Relaxed structures: amorphous SiO2/HfO2 with an oxide layer of 75% Be and 25% Ba

Each slab has the added oxide between SiO2 below and HfO2 above. Learned potentials melted, quenched and relaxed it. DFT then relaxed only its middle, for up to 12 steps.

A slab (Ba2Be6Hf24O104Si24), relaxed in r2SCAN:
160
Lattice="10.5 0 0 0 10.5 0 0 0 28" pbc="T T F"
O 2.121 7.28 5.143
O 0.8 4.905 5.159
O 3.674 9.359 5.448
O 0.813 2.128 5.505
O 10.127 7.461 5.514
O 4.831 1.484 5.553
O 3.021 3.514 5.62
Si 0.868 6.426 5.727
O 6.137 9.443 5.784
Si 1.425 3.586 5.907
O 0.05 10.174 5.917
Si 4.831 10.38 6.027
Si 3.241 7.932 6.115
Si 4.372 2.923 6.308
O 5.405 4.219 6.293
O 4.287 6.705 6.299
O 6.742 6.724 6.536
Si 9.913 8.779 6.468
Si 0.687 0.964 6.654
O 8.355 8.876 6.697
Si 6.857 8.357 6.779
Si 5.452 5.758 6.906
O 1.055 6.288 7.345
O 2.126 0.716 7.397
O 1.073 3.748 7.483
O 2.691 8.242 7.632
O 4.603 10.493 7.619
O 10.264 1.556 7.878
O 4.023 2.496 7.851
O 0.096 8.623 7.93
Si 3.498 0.993 8.249
Si 1.317 7.613 8.235
O 6.269 8.581 8.265
O 5.309 5.519 8.513
Si 0.381 2.865 8.637
O 9.87 3.928 9.388
O 3.537 0.723 9.831
O 1.399 2.296 9.753
O 1.443 7.438 9.804
Si 6.017 8.367 9.833
O 4.453 8.738 10.01
Si 5.222 5.62 10.121
O 6.218 6.868 10.393
O 3.689 5.814 10.66
O 6.874 9.294 10.848
Si 3.8 9.967 10.803
Si 9.589 3.904 10.993
O 5.816 4.393 11.035
O 8.694 2.547 11.11
Si 1.331 8.24 11.201
Si 1.463 2.374 11.378
O 2.402 9.454 11.386
O 10.397 8.78 11.508
O 0.506 3.669 11.75
O 2.991 2.716 11.795
O 8.851 5.141 11.75
O 0.928 1.082 12.149
O 4.784 10.322 12.068
Si 3.195 6.237 12.169
O 1.848 7.141 12.284
Si 6.386 9.932 12.269
O 7.219 0.785 12.376
Si 8.093 2.084 12.519
Si 6.029 4.231 12.635
Be 9.42 8.611 12.589
O 4.425 7.028 12.817
O 8.461 7.471 12.898
O 7.195 3.266 13.086
O 2.697 4.986 13.072
Si 8.354 5.895 13.133
O 6.635 5.676 13.249
Si 3.189 3.415 13.254
O 4.779 3.7 13.465
O 9.259 2.016 13.631
O 6.54 9.084 13.625
O 9.284 9.569 13.794
Hf 0.21 0.457 13.896
Be 5.476 6.683 13.866
Be 7.965 8.49 14.224
O 2.296 2.752 14.36
O 9.027 5.417 14.497
Ba 3.796 9.18 14.476
Be 8.996 2.016 15.145
O 1.564 10.209 15.071
Ba 1.075 4.784 15.257
O 4.993 6.822 15.282
O 7.937 7.672 15.528
O 5.046 0.733 15.582
O 10.293 1.408 15.726
Be 6.518 0.565 15.826
O 7.758 1.438 15.778
Hf 8.494 6.153 16.584
O 9.516 4.204 16.753
O 3.501 4.397 16.753
Hf 1.249 0.374 17.033
Hf 4.654 6.034 17.011
O 6.631 5.176 17.056
O 3.107 9.707 17.084
O 10.039 9.664 17.13
O 6.662 10.241 17.204
O 10.404 6.699 17.31
O 2.711 6.799 17.388
Hf 4.491 0.717 17.47
Hf 8.699 0.733 17.506
O 2.693 1.768 17.634
Be 1.308 6.294 18.104
O 10.463 1.666 18.182
O 5.095 2.446 18.324
O 8.131 7.519 18.296
O 5.014 7.619 18.284
O 8.027 2.381 18.456
Hf 3.235 3.547 18.46
Hf 9.893 3.556 18.538
Hf 6.625 3.825 18.595
Hf 10.059 8.34 18.64
Hf 6.623 8.8 18.633
Hf 2.986 8.428 18.663
O 1.326 4.615 18.755
O 1.366 9.875 18.957
O 8.356 4.844 19.137
O 4.79 4.885 19.053
O 4.805 10.029 19.121
O 8.378 9.991 19.133
O 1.281 7.37 19.257
O 3.075 3.612 20.715
O 6.572 3.614 20.717
O 10.074 3.609 20.719
O 3.075 8.86 20.731
O 6.573 8.862 20.731
O 10.074 8.858 20.73
O 3.075 0.886 20.918
O 6.577 0.887 20.921
O 10.075 0.881 20.923
O 3.074 6.139 20.916
O 6.58 6.138 20.921
O 10.077 6.136 20.917
Hf 1.325 5.024 21.201
Hf 4.826 5.026 21.201
Hf 8.327 5.024 21.204
Hf 1.326 10.272 21.214
Hf 4.825 10.274 21.214
Hf 8.324 10.272 21.216
Hf 3.076 2.363 22.3
Hf 6.576 2.362 22.302
Hf 10.076 2.358 22.303
Hf 3.076 7.605 22.31
Hf 6.577 7.607 22.312
Hf 10.077 7.605 22.31
O 1.326 1.214 22.733
O 4.826 1.215 22.731
O 8.326 1.213 22.736
O 1.328 3.653 22.672
O 4.822 3.655 22.672
O 8.321 3.651 22.674
O 1.325 6.458 22.732
O 4.825 6.46 22.73
O 8.331 6.458 22.735
O 1.326 8.9 22.686
O 4.824 8.9 22.686
O 8.321 8.899 22.688

A slab (Ba2Be6Hf24O104Si24), relaxed in r2SCAN:
160
Lattice="10.5 0 0 0 10.5 0 0 0 28" pbc="T T F"
O 8.537 1.519 5.278
O 7.627 9.33 5.314
O 7.318 6.586 5.38
O 9.685 7.836 5.51
O 0.241 3.421 5.62
O 8.149 4.062 5.553
O 1.026 5.926 5.784
Si 9.214 2.897 5.937
O 5.529 4.662 5.925
Si 8.112 7.9 5.944
Si 7.677 0.293 6.008
Si 7.079 5.138 6.114
O 2.837 4.144 6.172
O 6.146 0.677 6.442
Si 1.261 4.443 6.422
Si 0.442 7.311 6.363
O 1.574 8.473 6.628
Si 4.309 4.074 6.85
O 4.557 2.524 7.163
O 8.451 0.153 7.426
O 9.367 2.627 7.535
O 7.882 7.853 7.565
O 7.405 5.312 7.706
Si 5.653 1.527 7.761
O 10.353 6.924 7.813
O 3.285 7.091 7.926
O 0.984 4.418 8.041
Si 2.449 8.462 8.012
Si 8.473 1.536 8.295
O 4.376 4.827 8.285
O 7.002 2.208 8.364
O 3.362 9.729 8.36
Si 7.291 6.694 8.554
O 5.745 7.101 8.703
O 5.389 0.459 8.906
Si 4.351 6.326 8.861
O 1.516 8.339 9.324
Si 0.179 7.388 9.364
Si 3.988 0.12 9.549
O 3.153 1.485 9.617
Si 0.565 4.452 9.593
O 8.8 1.377 9.868
O 8.03 6.519 9.951
O 0.724 6.017 10.088
O 9.623 3.982 10.172
O 1.616 3.529 10.335
O 3.909 6.1 10.413
O 9.817 8.245 10.374
O 7.512 9.719 10.416
Si 2.729 2.501 10.818
Si 7.749 0.707 10.913
Be 8.506 8.737 10.917
O 4.316 9.956 11.057
O 6.221 1.26 11.346
O 3.921 3.385 11.377
Be 4.135 4.896 11.481
Si 7.906 6.43 11.574
O 2.017 1.375 11.794
Si 9.211 3.976 11.768
O 6.434 5.847 11.828
Ba 2.331 7.455 11.998
O 7.773 3.432 12.134
Si 5.246 0.29 12.187
O 9.153 5.598 12.154
O 7.913 7.949 12.197
O 8.539 0.722 12.348
O 10.332 3.252 12.689
O 4.209 5.474 12.967
Si 2.415 0.753 13.208
O 4.11 0.836 13.225
Be 6.8 8.416 13.231
Si 5.71 5.942 13.31
O 6.4 10.044 13.26
Be 7.095 3.479 13.509
O 2.115 9.71 13.616
Si 7.65 0.781 13.699
O 5.747 7.487 13.775
O 6.807 2.072 14.096
O 6.704 4.947 14.213
O 1.753 1.657 14.357
Hf 0.334 3.135 14.548
O 1.325 4.797 14.546
O 1.414 7.42 14.512
O 8.668 0.366 14.863
Be 1.829 8.855 14.903
Be 7.998 5.586 15.141
O 8.408 7.149 15.086
O 9.095 4.126 15.18
Si 1.264 6.123 15.418
Ba 3.957 0.742 15.989
O 2.457 8.986 16.331
O 2.517 5.951 16.51
O 10.388 2.301 16.581
O 2.437 2.822 16.631
O 0.09 6.204 16.572
O 5.169 2.873 16.696
O 5.167 9.02 16.689
O 10.38 9.257 16.667
Hf 9.233 0.482 16.771
O 7.877 5.558 16.823
O 5.002 5.912 16.84
Hf 8.918 7.662 16.869
Hf 3.839 7.615 17.102
Hf 8.865 3.788 17.2
Hf 3.748 4.225 17.154
O 7.89 9.599 17.216
O 7.885 1.955 17.321
O 2.258 0.593 18.227
Hf 1.282 2.363 18.214
Hf 1.196 9.39 18.233
Hf 6.203 2.451 18.319
Hf 6.439 5.794 18.304
Hf 6.277 9.221 18.303
Hf 1.139 5.965 18.407
O 7.49 7.501 18.386
O 2.347 7.635 18.538
O 10.273 4.149 18.629
O 2.315 4.271 18.639
O 5.413 0.595 18.672
O 10.239 0.582 18.683
O 7.465 4.047 18.689
O 4.946 4.15 18.83
O 4.983 7.599 18.815
O 10.26 7.553 18.768
O 0.925 2.354 20.443
O 6.172 2.359 20.422
O 0.923 5.858 20.446
O 6.17 5.863 20.425
O 0.924 9.361 20.444
O 6.17 9.369 20.421
O 3.643 2.361 20.626
O 8.897 2.356 20.63
O 3.641 5.862 20.622
O 8.898 5.859 20.633
O 3.641 9.362 20.624
O 8.897 9.358 20.628
Hf 4.76 0.612 20.905
Hf 10.015 0.607 20.925
Hf 4.759 4.112 20.906
Hf 10.012 4.107 20.927
Hf 4.758 7.613 20.903
Hf 10.013 7.61 20.927
Hf 2.179 2.358 22.025
Hf 7.42 2.357 22.011
Hf 2.18 5.86 22.025
Hf 7.42 5.86 22.012
Hf 2.179 9.36 22.026
Hf 7.421 9.361 22.009
O 0.884 0.611 22.402
O 3.329 0.609 22.442
O 6.128 0.616 22.381
O 8.57 0.606 22.444
O 0.882 4.109 22.402
O 3.327 4.111 22.44
O 6.127 4.114 22.379
O 8.566 4.107 22.443
O 0.884 7.611 22.402
O 3.328 7.61 22.441
O 6.128 7.619 22.375
O 8.568 7.61 22.445

A slab (Ba2Be6Hf24O104Si24), relaxed in r2SCAN:
160
Lattice="10.5 0 0 0 10.5 0 0 0 28" pbc="T T F"
O 0.289 7.352 5.181
O 8.168 8.371 5.18
O 7.539 0.433 5.34
O 5.524 9.154 5.311
O 8.546 5.795 5.389
O 2.95 8.216 5.386
O 7.878 3.098 5.715
Si 9.219 7.242 5.714
Si 7.068 9.426 5.782
O 3.415 0.221 6.042
Si 4.06 9.236 6.041
O 9.895 1.526 6.109
O 10.325 4.081 6.086
Si 1.636 7.568 6.108
Si 8.265 1.59 6.217
O 1.94 2.366 6.235
Si 8.732 4.411 6.208
Si 0.412 2.685 6.651
O 2.099 6.208 6.881
Si 2.875 1.327 7.086
O 9.375 7.399 7.332
O 1.203 8.597 7.298
O 7.112 9.356 7.413
O 4.313 8.902 7.592
O 4.19 2.051 7.732
O 7.849 1.303 7.796
O 8.316 4.594 7.752
O 9.588 9.929 8.045
Si 10.303 8.498 8.095
O 1.874 0.763 8.276
O 0.317 2.795 8.28
O 5.764 4.244 8.281
O 3.12 4.274 8.306
Si 2.657 5.803 8.355
Si 8.041 10.284 8.381
Si 4.426 3.384 8.634
O 3.954 6.67 8.811
Si 4.841 8.001 8.79
Si 7.322 4.244 8.948
O 6.263 7.208 8.904
Si 0.93 1.659 9.253
O 1.482 5.904 9.446
O 10.484 8.07 9.638
O 7.475 9.983 9.849
O 7.726 3.091 9.941
O 7.84 5.615 9.936
O 4.912 9.016 10.049
O 10.333 0.878 10.202
O 4.401 3.271 10.282
Si 6.571 6.555 10.37
Si 0.618 6.84 10.457
O 1.67 2.29 10.581
Si 6.329 9.33 10.812
O 5.632 5.396 10.988
Be 8.767 5.218 11.195
O 10.098 5.869 11.198
O 6.857 7.84 11.321
Be 8.245 2.848 11.408
Si 0.502 1.522 11.581
Si 5.083 3.962 11.629
O 1.7 7.318 11.565
O 8.055 1.462 11.993
O 5.945 10.368 11.957
O 8.085 4.275 12.199
O 5.782 2.634 12.294
O 10.238 2.72 12.309
Ba 1.786 4.434 12.282
O 1.223 0.456 12.503
Si 6.61 1.224 12.555
O 4.261 4.516 12.907
Si 1.726 7.738 13.149
O 2.732 8.992 13.241
Si 2.303 0.021 13.644
O 3.542 1.033 13.731
O 0.206 7.936 13.691
Be 10.15 3.183 13.947
O 6.469 5.933 13.933
O 9.945 4.909 14.041
O 2.14 6.445 14.056
O 6.502 1.073 14.177
Hf 7.928 4.604 14.161
Be 9.308 8.432 14.245
O 8.805 9.827 14.261
O 1.09 2.969 14.483
O 8.776 2.72 14.678
Hf 4.787 2.042 14.928
Hf 4.901 5.319 14.924
O 1.511 10.367 15.026
O 8.819 7.25 15.13
O 6.114 3.716 15.21
Hf 8.333 0.811 15.329
O 3.461 3.637 15.295
Hf 0.335 6.357 15.275
Si 1.897 3.36 15.801
O 1.476 4.81 16.469
O 3.921 6.231 16.527
O 4.41 1.436 16.647
O 0.701 7.871 16.569
O 9.515 5.523 16.672
O 6.348 6.119 16.682
O 9.882 0.436 16.763
O 7.025 0.544 16.774
Hf 1.104 9.748 16.782
O 1.713 2.231 16.964
Hf 8.072 6.932 17.025
O 2.904 9.87 17.53
Be 5.148 6.852 17.559
O 5.301 8.456 17.856
O 8.156 8.624 17.923
O 9.334 3.196 18.076
Hf 3.116 5.25 18.118
Be 4.2 9.461 18.16
Hf 3.162 1.501 18.267
O 3.769 3.432 18.295
Ba 6.464 3.591 18.329
Hf 6.771 9.912 18.351
Hf 9.967 1.432 18.502
Hf 10.055 4.95 18.468
O 1.274 0.672 18.942
O 8.345 5.81 18.899
O 4.802 5.927 18.898
O 4.823 0.282 18.953
O 1.348 5.632 19.002
O 8.268 0.66 19.07
O 3.077 2.024 20.637
O 6.574 2.021 20.636
O 10.077 2.019 20.635
O 3.07 7.272 20.631
O 6.577 7.269 20.633
O 10.079 7.269 20.633
O 3.075 4.746 20.826
O 6.577 4.744 20.827
O 10.076 4.741 20.823
O 3.077 9.998 20.828
O 6.576 9.994 20.825
O 10.077 9.993 20.824
Hf 1.327 0.614 21.118
Hf 4.827 0.614 21.119
Hf 8.327 0.611 21.118
Hf 1.325 5.863 21.115
Hf 4.826 5.861 21.115
Hf 8.328 5.861 21.116
Hf 3.076 3.278 22.22
Hf 6.576 3.276 22.218
Hf 10.076 3.277 22.217
Hf 3.075 8.526 22.216
Hf 6.576 8.527 22.215
Hf 10.076 8.526 22.216
O 1.327 1.986 22.591
O 4.827 1.987 22.592
O 8.326 1.985 22.587
O 1.324 4.428 22.644
O 4.825 4.428 22.645
O 8.328 4.427 22.645
O 1.326 7.235 22.589
O 4.822 7.236 22.582
O 8.328 7.235 22.585
O 1.325 9.677 22.645
O 4.827 9.676 22.645
O 8.325 9.676 22.644

A slab (Ba2Be6Hf24O104Si24), relaxed in r2SCAN:
160
Lattice="10.5 0 0 0 10.5 0 0 0 28" pbc="T T F"
O 8.62 4.161 5.125
O 5.714 4.137 5.317
O 0.747 5.16 5.283
O 2.702 7.331 5.41
O 5.277 7.773 5.597
O 3.892 2.138 5.745
O 7.341 6.293 5.734
Si 7.195 4.681 5.795
Si 10.064 4.243 5.945
O 3.81 9.864 5.922
O 3.202 4.806 6.033
Si 2.022 5.938 6
Si 4.367 3.67 6.168
Si 3.845 8.242 6.165
O 0.061 2.708 6.294
O 7.486 8.92 6.383
Si 6.628 7.547 6.451
O 9.301 0.423 6.563
Si 3.911 0.792 6.703
Si 8.727 9.537 7.214
O 7.202 4.192 7.333
O 9.757 8.275 7.296
Si 9.943 1.676 7.418
O 9.688 4.899 7.396
O 1.394 6.51 7.383
O 2.667 0.768 7.714
O 5.21 1.019 7.699
O 4.679 3.568 7.757
O 3.847 7.892 7.769
O 6.277 7.185 8.018
Si 0.535 7.675 8.103
Si 8.517 4.153 8.253
O 1.433 8.998 8.347
O 8.979 2.593 8.37
O 0.371 0.977 8.549
Si 5.148 2.332 8.686
O 8.257 10.079 8.665
Si 1.675 0.043 8.751
Si 4.896 7.31 8.875
O 6.64 2.456 9.276
O 4.286 5.901 9.521
O 10.124 7.921 9.581
O 8.168 4.569 9.766
Si 8.947 9.106 9.929
O 4.246 2.304 10.029
O 5.013 8.299 10.161
O 2.16 0.196 10.273
Si 7.352 3.323 10.447
O 7.899 8.221 10.794
O 9.353 10.351 10.885
Si 3.638 5.649 10.998
O 2.042 5.978 10.996
O 0.376 1.853 11.342
O 8.28 2.354 11.293
O 6.112 3.88 11.306
Si 4.819 2.886 11.445
Si 1.568 0.796 11.668
Si 9.396 1.278 11.658
O 3.683 4.119 11.723
Si 4.743 8.184 11.787
O 4.425 6.587 12.045
O 10.167 5.513 12.273
O 3.484 9.033 12.273
Si 1.192 6.003 12.411
Si 7.709 8.086 12.405
O 5.151 1.771 12.52
O 0.988 10.019 12.516
O 2.601 1.589 12.588
O 6.107 8.504 12.648
Be 1.995 8.821 12.573
O 7.886 6.573 12.987
O 1.145 7.543 12.963
Be 3.017 4.042 13.227
O 9.295 1.033 13.267
O 8.654 9.034 13.266
O 1.988 5.097 13.485
Si 9.093 5.604 13.521
Be 9.953 9.992 13.505
O 8.516 4.144 13.841
Hf 3.882 1.451 14.081
O 3.794 3.375 14.336
Hf 8.538 2.428 14.827
O 9.897 6.17 14.854
O 2.844 7.853 14.861
O 0.09 9.595 14.893
O 6.927 1.522 15.082
Hf 0.883 7.771 15.107
O 2.245 1.339 15.421
Be 4.001 8.646 15.382
Ba 7.023 9.566 15.435
O 4.216 10.232 15.351
O 10.155 1.619 15.739
Be 1.054 2.261 15.766
Ba 3.584 5.464 15.934
O 5 8.045 16.412
O 1.196 3.641 16.565
O 8.51 3.617 16.742
O 1.163 6.46 16.689
O 9.144 8.618 16.715
O 5.732 4.477 16.938
O 1.619 9.049 16.89
Hf 10.339 10.308 16.901
Hf 3.007 0.227 17.011
Hf 10.086 5.148 17.142
Be 7.212 4.78 17.407
O 8.191 6.049 17.435
O 3.694 1.95 17.669
O 8.921 0.68 17.913
O 1.305 1.006 17.906
O 6.525 1.702 18.273
Hf 5.215 3.161 18.337
Hf 8.333 2.421 18.45
Hf 1.786 2.902 18.39
Hf 1.488 7.646 18.43
Hf 8.698 7.788 18.43
Hf 4.9 8.076 18.388
O 3.343 6.866 18.467
O 10.347 6.466 18.732
O 6.869 8.658 18.729
O 3.638 9.574 18.706
O 10.393 3.804 18.787
O 3.349 4.082 18.91
O 10.434 9.1 18.895
O 7.052 4.149 18.953
O 1.655 2.82 20.53
O 5.153 2.825 20.528
O 8.662 2.82 20.53
O 1.658 8.069 20.538
O 5.157 8.073 20.535
O 8.666 8.068 20.539
O 1.654 0.097 20.733
O 5.155 0.099 20.727
O 8.658 0.095 20.732
O 1.656 5.347 20.731
O 8.659 5.348 20.727
O 5.158 5.351 20.723
Hf 3.407 4.237 21.011
Hf 6.907 4.238 21.011
Hf 10.408 4.235 21.016
Hf 3.404 9.485 21.02
Hf 6.905 9.486 21.02
Hf 10.407 9.483 21.024
Hf 1.655 1.574 22.118
Hf 5.154 1.575 22.112
Hf 8.656 1.572 22.116
Hf 1.658 6.82 22.122
Hf 5.159 6.821 22.117
Hf 8.66 6.819 22.121
O 3.406 0.429 22.542
O 6.903 0.428 22.54
O 10.404 0.427 22.546
O 3.404 2.87 22.486
O 6.904 2.869 22.482
O 10.405 2.868 22.491
O 3.411 5.674 22.539
O 6.908 5.675 22.538
O 10.407 5.673 22.543
O 3.406 8.117 22.494
O 6.909 8.117 22.491
O 10.411 8.115 22.5

A slab (Ba2Be6Hf24O104Si24), relaxed in r2SCAN:
160
Lattice="10.5 0 0 0 10.5 0 0 0 28" pbc="T T F"
O 6.755 5.609 5.229
O 3.919 6.022 5.219
O 9.316 6.219 5.236
O 10.026 8.776 5.235
O 8.464 3.611 5.403
O 1.366 6.71 5.401
O 8.96 0.891 5.618
Si 8.218 5.173 5.802
Si 10.4 7.28 5.803
O 2.693 2.35 5.916
Si 5.292 5.45 5.902
O 5.055 3.831 5.97
O 0.951 0.298 6.083
Si 9.948 10.167 6.085
Si 8.991 2.382 6.322
Si 2.692 6.386 6.253
O 4.995 1.237 6.61
Si 4.161 2.634 6.587
O 0.071 2.704 6.595
Si 1.38 1.749 6.681
O 3.12 7.67 7.147
O 5.299 9.043 7.221
O 2.547 5.173 7.346
O 5.401 6.365 7.269
O 8.339 5.241 7.421
O 10.437 7.407 7.434
O 9.418 9.768 7.584
Si 5.199 0.071 7.736
O 8.08 2.36 7.676
Si 4.609 7.704 7.804
O 3.86 3.095 8.11
O 1.715 1.569 8.244
O 6.625 0.3 8.444
Si 9.597 8.398 8.434
O 3.906 0.121 8.714
Si 3.162 4.442 8.674
O 8.208 7.57 8.703
Si 8.342 5.941 8.862
Si 7.484 1.564 8.967
Si 2.52 0.658 9.318
O 5.152 7.829 9.364
O 1.591 9.852 9.428
O 3.847 5.646 9.492
O 9.579 5.318 9.689
O 6.893 5.754 9.685
O 6.8 2.796 9.786
O 2.09 3.909 9.793
O 10.29 8.293 9.882
O 8.292 0.788 10.177
Si 6.164 7.053 10.455
Si 1.188 8.78 10.523
O 2.421 7.715 10.658
O 2.72 1.22 10.769
Si 3.479 6.492 10.842
Si 6.904 3.442 11.269
Si 9.584 5.095 11.307
O 7.297 7.718 11.348
Si 1.949 4.071 11.396
O 4.917 6.721 11.535
O 8.147 4.414 11.648
Si 7.771 0.602 11.708
O 0.36 4.139 11.736
O 5.477 3.844 11.781
O 2.599 5.525 11.832
O 0.84 9.274 12.028
Be 3.166 1.584 12.127
O 9.661 6.478 12.087
O 6.339 10.418 12.088
O 7.478 2.165 12.244
O 2.891 3.135 12.356
Be 8.317 7.29 12.413
O 9.037 0.088 12.528
Be 4.351 3.807 12.815
Si 10.459 10.114 13.153
O 3.946 0.812 13.253
Si 5.441 0.124 13.491
O 0.898 0.832 13.664
Be 7.217 2.285 13.813
Ba 1.163 7.017 13.813
O 8.131 7.381 13.92
O 4.662 4.115 14.222
O 10.104 9.086 14.324
O 5.227 9.241 14.287
O 6.346 1.175 14.361
O 2.465 9.169 14.658
O 7.826 3.176 14.849
Be 8.934 8.23 14.862
Ba 6.613 5.668 14.962
Hf 2.283 0.572 15.07
Be 4.42 3.256 15.399
O 3.212 6.634 15.47
O 3.122 2.381 15.641
Hf 4.001 8.502 15.707
O 8.678 8.206 16.394
Hf 7.354 2.211 16.509
O 5.559 3.358 16.543
O 0.573 7.205 16.542
O 1.083 0.962 16.691
O 5.882 7.945 16.68
O 3.654 10.21 16.815
O 6.163 0.541 16.923
O 8.717 0.618 16.895
O 0.746 4.302 16.882
Hf 2.094 6.119 17.118
Hf 1.984 2.751 17.316
Hf 7.457 9.479 17.256
O 3.238 4.484 17.599
O 8.431 3.239 17.758
O 3.333 7.579 17.86
Hf 9.949 7.633 18.171
Hf 10.237 0.43 18.291
Hf 4.756 0.574 18.319
O 8.81 6.015 18.275
Hf 4.919 3.813 18.413
Hf 9.856 4.381 18.404
O 3.508 2.153 18.522
Hf 5.128 7.45 18.459
O 8.737 9.311 18.735
O 0.584 2.321 18.841
O 5.827 5.636 18.789
O 0.776 9.323 18.784
O 6.056 2.191 18.895
O 0.886 5.983 18.891
O 5.921 9.318 18.876
O 4.82 0.541 20.516
O 10.07 0.546 20.514
O 4.824 4.042 20.517
O 10.074 4.048 20.515
O 4.826 7.547 20.519
O 10.077 7.54 20.517
O 2.095 0.541 20.71
O 7.345 0.543 20.713
O 2.099 4.042 20.712
O 7.349 4.043 20.71
O 2.104 7.541 20.71
O 7.351 7.54 20.712
Hf 0.981 2.292 20.997
Hf 6.231 2.293 21
Hf 0.983 5.793 21
Hf 6.235 5.792 21.001
Hf 0.984 9.29 20.997
Hf 6.232 9.291 21.001
Hf 3.566 0.54 22.099
Hf 8.816 0.542 22.098
Hf 3.567 4.039 22.1
Hf 8.818 4.042 22.1
Hf 3.57 7.541 22.102
Hf 8.82 7.541 22.1
O 2.417 2.289 22.526
O 4.858 2.291 22.469
O 7.668 2.294 22.527
O 10.108 2.294 22.466
O 2.42 5.792 22.53
O 4.861 5.789 22.47
O 7.671 5.791 22.529
O 10.112 5.792 22.472
O 2.419 9.29 22.526
O 4.861 9.293 22.474
O 7.67 9.29 22.527
O 10.11 9.294 22.465

A slab (Ba2Be6Hf24O104Si24), relaxed in r2SCAN:
160
Lattice="10.5 0 0 0 10.5 0 0 0 28" pbc="T T F"
O 10.09 9.16 5.138
O 9.346 1.275 5.222
O 10.116 6.56 5.207
O 9.196 4.045 5.353
O 2.081 8.043 5.447
Si 0.441 7.893 5.719
O 7.469 5.895 5.888
Si 9.2 10.285 5.914
Si 9.087 5.543 5.999
O 4.703 9.292 6.037
O 7.614 9.796 6.01
Si 9.341 2.633 6.143
O 5.853 1.203 6.204
O 4.55 5.86 6.194
Si 3.198 8.731 6.519
Si 6.062 10.117 6.549
O 5.995 3.833 6.665
Si 6.083 5.442 6.661
O 0.166 2.857 7.045
Si 6.465 2.39 7.147
O 8.076 2.392 7.122
O 2.293 9.936 7.114
O 10.027 10.475 7.319
Si 3.392 6.002 7.396
O 0.282 7.858 7.361
O 1.754 5.787 7.462
O 9.614 5.577 7.575
O 3.493 7.612 7.672
Si 1.002 10.329 8.013
O 6.267 6.156 8.104
Si 0.398 6.431 8.171
O 6.15 9.936 8.166
O 3.85 4.76 8.365
O 1.461 1.271 8.595
Si 0.568 2.601 8.587
O 6.029 2.026 8.665
Si 6.169 0.55 9.323
O 9.756 2.163 9.448
O 1.274 3.787 9.385
O 0.852 9.508 9.432
Si 6.524 6.517 9.673
O 0.406 6.575 9.746
O 6.842 8.046 9.793
Si 4.049 5.029 9.964
Be 7.848 9.137 10.025
O 7.621 0.369 10.05
O 4.912 0.271 10.24
Be 8.51 1.855 10.171
O 5.051 6.199 10.342
O 7.507 5.42 10.433
Be 1.766 4.027 10.736
O 2.605 5.517 10.65
O 4.351 3.654 10.77
O 9.004 8.691 10.828
Si 1.41 6.622 11
Si 1.238 9.601 11.004
O 2.509 0.09 11.19
O 8.091 2.868 11.285
O 1.843 8.1 11.358
Si 4.054 0.145 11.572
Si 7.775 4.392 11.669
O 2.128 3.21 11.995
Si 3.72 3.005 12.125
O 0.785 5.847 12.245
O 0.211 10.077 12.169
O 4.261 1.531 12.401
O 4.548 9.414 12.445
O 8.98 4.931 12.648
O 6.493 4.405 12.683
Hf 8.864 9.045 12.657
Ba 10.387 2.104 13.09
O 6.955 8.422 13.091
Si 10.074 5.914 13.341
O 4.195 3.789 13.521
O 9.638 7.456 13.591
Si 5.524 8.887 13.625
O 8.463 0.266 13.71
Si 5.785 4.096 14.075
O 4.577 7.735 14.324
Be 2.995 4.068 14.589
O 0.085 5.318 14.725
O 5.769 10.143 14.663
O 2.84 5.593 14.902
O 6.388 2.929 14.992
O 5.503 5.407 14.974
Hf 7.531 1.078 15.225
Si 4.253 6.423 15.205
O 9.118 2.378 15.319
O 2.395 2.961 15.354
Be 1.248 5.695 15.725
Be 5.018 10.459 15.948
Ba 9.565 8.328 16.254
O 7.966 10.27 16.639
O 5.561 1.194 16.686
O 4.097 6.869 16.745
O 1.272 6.986 16.668
O 4.102 9.671 16.858
Hf 9.537 3.403 16.994
O 0.872 4.589 16.951
O 7.794 4.59 17.014
O 1.144 9.663 17.003
Hf 2.408 3.162 17.332
O 4.365 4.058 17.259
Hf 2.658 8.347 17.407
Hf 6.204 3.097 17.494
O 0.498 2.105 17.662
O 8.107 2.172 17.745
O 2.879 1.517 18.327
O 9.534 6.89 18.373
Hf 1 0.378 18.542
O 6.154 6.795 18.463
Hf 4.553 0.363 18.569
Hf 7.736 0.37 18.592
Hf 4.451 5.741 18.559
Hf 7.84 5.802 18.648
Hf 0.83 5.861 18.592
O 2.669 6.934 18.878
O 5.99 1.75 19.008
O 2.49 4.401 19.022
O 9.671 4.39 19.008
O 6.171 9.653 19.042
O 9.615 10.079 18.98
O 6.156 4.376 19.095
O 2.69 9.609 19.085
O 0.88 0.326 20.706
O 4.392 0.32 20.71
O 7.892 0.325 20.708
O 0.875 5.573 20.703
O 4.391 5.57 20.705
O 7.88 5.576 20.706
O 0.881 3.05 20.897
O 4.384 3.044 20.895
O 7.881 3.049 20.899
O 0.886 8.3 20.893
O 4.389 8.297 20.898
O 7.887 8.298 20.903
Hf 2.632 4.163 21.184
Hf 6.133 4.167 21.189
Hf 9.63 4.168 21.187
Hf 2.637 9.416 21.19
Hf 6.14 9.415 21.192
Hf 9.637 9.42 21.19
Hf 0.881 1.583 22.288
Hf 4.385 1.582 22.289
Hf 7.884 1.582 22.289
Hf 0.883 6.833 22.283
Hf 4.386 6.83 22.287
Hf 7.886 6.83 22.291
O 2.633 5.54 22.649
O 2.634 0.291 22.657
O 6.14 0.292 22.661
O 9.637 0.292 22.664
O 2.633 2.732 22.715
O 6.13 2.733 22.718
O 9.632 2.734 22.716
O 6.135 5.54 22.662
O 9.63 5.542 22.659
O 2.634 7.98 22.715
O 6.134 7.982 22.72
O 9.639 7.983 22.716
